Relaxed surfaces of HfSnSe3 (R3m)

Miller indices refer to the conventional cell with roughly a = 3.8 Å, c = 31.6 Å. A slab's termination, or an adsorbate's site, needn't be the most stable one. Unless it was free, the lattice is the bulk crystal's, which may come from another functional.

A (0001) slab (1 Hf, 3 Se and 1 Sn atoms), relaxed in r2SCAN+rVV10 with the first atom held:
5
Lattice="3.7903 0 0 -1.8951 3.2825 0 0 0 22.7722" pbc="T T F"
Se 0 2.188 10.59
Se 0 0 7.507
Hf 1.895 1.094 9.048
Se 0 0 13.734
Sn 1.895 1.094 15.306

A (0001) slab (1 Hf, 3 Se and 1 Sn atoms), relaxed in r2SCAN+rVV10 with the first atom held:
5
Lattice="3.7903 0 0 -1.8951 3.2825 0 0 0 22.895" pbc="T T F"
Se 0 2.188 12.305
Se 0 0 7.48
Sn 1.895 1.094 9.049
Hf 0 0 13.853
Se 1.895 1.094 15.393

A (1 0 -1 16) slab (7 Hf, 21 Se and 7 Sn atoms), relaxed in r2SCAN+rVV10 with the first 15 atoms held:
35
Lattice="3.7903 0 0 0 20.6767 0 0 0 29.2603" pbc="T T F"
Se 1.895 15.037 12.74
Sn 0 3.336 12.851
Hf 1.895 12.368 12.875
Se 0 0.645 13.02
Se 1.895 9.687 13.027
Se 0 17.816 14.486
Sn 1.895 6.116 14.598
Hf 0 15.147 14.621
Se 1.895 3.425 14.767
Se 0 12.466 14.774
Se 1.895 20.595 16.233
Sn 0 8.895 16.344
Hf 1.895 17.926 16.368
Se 0 6.204 16.513
Se 1.895 15.245 16.52
Sn 1.895 16.156 7.63
Se 0 6.251 7.789
Se 1.895 9.596 9.207
Hf 1.895 7.043 9.31
Sn 0 18.304 9.312
Se 0 15.541 9.401
Se 0 12.27 10.99
Sn 1.895 0.525 11.111
Hf 0 9.614 11.174
Se 0 6.972 11.278
Se 1.895 18.491 11.266
Sn 1.895 11.977 17.868
Se 0 2.622 17.99
Hf 0 0.001 18.096
Se 1.895 9.226 18.212
Se 0 17.994 18.248
Se 0 12.671 19.438
Hf 1.895 2.551 19.963
Se 1.895 20.665 20.045
Se 0 3.307 21.493

A (0 1 -1 11) slab (6 Hf, 18 Se and 6 Sn atoms), relaxed in r2SCAN+rVV10 with the first 10 atoms held:
30
Lattice="3.7903 0 0 1.8951 16.3066 0 0 0 26.8776" pbc="T T F"
Se 3.79 4.142 11.929
Se 3.79 13.169 12.074
Hf 1.895 5.999 12.339
Sn 1.895 15.039 12.498
Se 3.79 7.842 12.734
Se 1.895 1.72 14.144
Se 1.895 10.746 14.289
Hf 3.79 3.577 14.554
Sn 3.79 12.617 14.713
Se 1.895 5.419 14.948
Se 3.79 9.077 7.589
Se 3.79 12.643 7.978
Se 1.895 2.312 8.148
Hf 1.895 10.942 8.222
Sn 3.79 4.114 8.663
Se 1.895 6.629 9.723
Se 1.895 15.645 9.814
Hf 3.79 8.466 10.172
Sn 1.895 1.069 10.602
Se 1.895 10.315 10.7
Se 1.895 15.66 16.183
Se 3.79 8.21 16.468
Hf 1.895 1.235 16.771
Sn 1.895 10.051 16.958
Se 3.79 3.061 17.15
Hf 1.895 14.987 18.636
Se 3.79 13.263 18.78
Se 1.895 5.55 18.85
Sn 3.79 7.299 19.096
Se 1.895 0.525 19.306
